Relaxed point defects in GeCr2O6 (P42/mnm)

Each is one defect in a periodic cell, named by the atoms that it adds and removes. Nearby atoms may have rearranged, and its site needn't be the most stable one. Unless it was free, the lattice is the bulk crystal's, which may come from another functional.

One Ge vacancy (Cr20Ge9O60, net moment 36 μB), relaxed in r2SCAN:
89
Lattice="0 4.4006 8.7288 8.8012 -4.4006 0 4.4006 8.8012 0" pbc="T T T"
O 7.48 -1.356 0.007
Ge 4.405 -0.012 0.001
Ge 8.784 -0.012 0.013
O 5.729 1.334 0
O 10.114 1.303 0.004
O 11.801 2.995 0.003
O 7.473 3.066 0
Ge 8.797 4.413 -0.001
O 10.156 5.72 0.005
O 5.265 -0.863 1.442
O 3.54 0.863 1.441
Cr 2.184 2.194 1.407
Cr 11.008 2.21 1.418
O 5.273 3.537 1.438
O 9.662 3.539 1.444
O 3.547 5.265 1.443
O 7.936 5.264 1.439
Cr 6.617 -2.218 1.473
O 9.655 -0.864 1.461
O 7.93 0.862 1.458
Cr 6.607 2.196 1.453
Cr 6.584 6.622 1.457
O 12.274 5.325 1.66
O 5.321 7.878 1.651
Cr 4.397 8.797 2.768
Cr 4.404 -0.004 2.912
O 1.344 1.348 2.887
O 5.742 1.332 2.924
O 10.13 1.331 2.941
O 3.068 3.071 2.919
O 7.469 3.062 2.923
Cr 4.402 4.394 2.91
Cr 8.799 4.409 2.912
O 5.758 5.699 2.932
O 10.098 5.762 2.945
O 7.505 7.442 2.934
O 3.05 7.454 2.895
O 7.442 -1.295 2.957
Cr 8.802 0.006 2.96
O 3.53 0.859 4.346
Ge 2.192 2.206 4.339
O 12.344 5.26 4.331
O 5.255 7.934 4.324
O 7.947 0.867 4.405
Ge 6.61 2.195 4.365
O 0.857 3.541 4.398
O 5.272 3.531 4.353
O 9.664 3.536 4.365
O 3.538 5.265 4.364
O 7.929 5.27 4.375
Ge 2.2 6.601 4.364
Ge 6.592 6.606 4.364
Ge 11.01 6.595 4.39
O 9.672 7.942 4.382
O 10.151 1.348 5.834
O 5.697 1.36 5.795
O 3.104 3.039 5.784
O 7.444 3.103 5.797
Cr 4.402 4.392 5.816
Cr 8.799 4.408 5.818
O 5.732 5.739 5.805
O 10.134 5.73 5.81
O 3.072 7.47 5.788
O 7.46 7.469 5.804
O 11.858 7.453 5.842
Cr 4.4 8.795 5.769
Cr 8.797 8.806 5.816
O 5.759 10.097 5.771
Cr 8.805 0.004 5.961
O 7.881 0.923 7.077
O 0.927 3.476 7.069
Cr 6.618 2.179 7.272
O 5.266 3.537 7.29
O 9.655 3.536 7.285
O 3.54 5.262 7.285
O 7.928 5.264 7.291
Cr 2.194 6.591 7.311
Cr 6.595 6.606 7.275
Cr 11.018 6.607 7.322
O 5.272 7.939 7.271
O 9.661 7.938 7.288
O 3.547 9.665 7.268
O 7.937 9.664 7.287
Cr 6.585 11.019 7.256
O 3.046 3.082 8.724
O 1.401 5.806 8.726
O 3.088 7.498 8.724
Ge 4.418 8.813 8.716
O 5.721 10.157 8.722
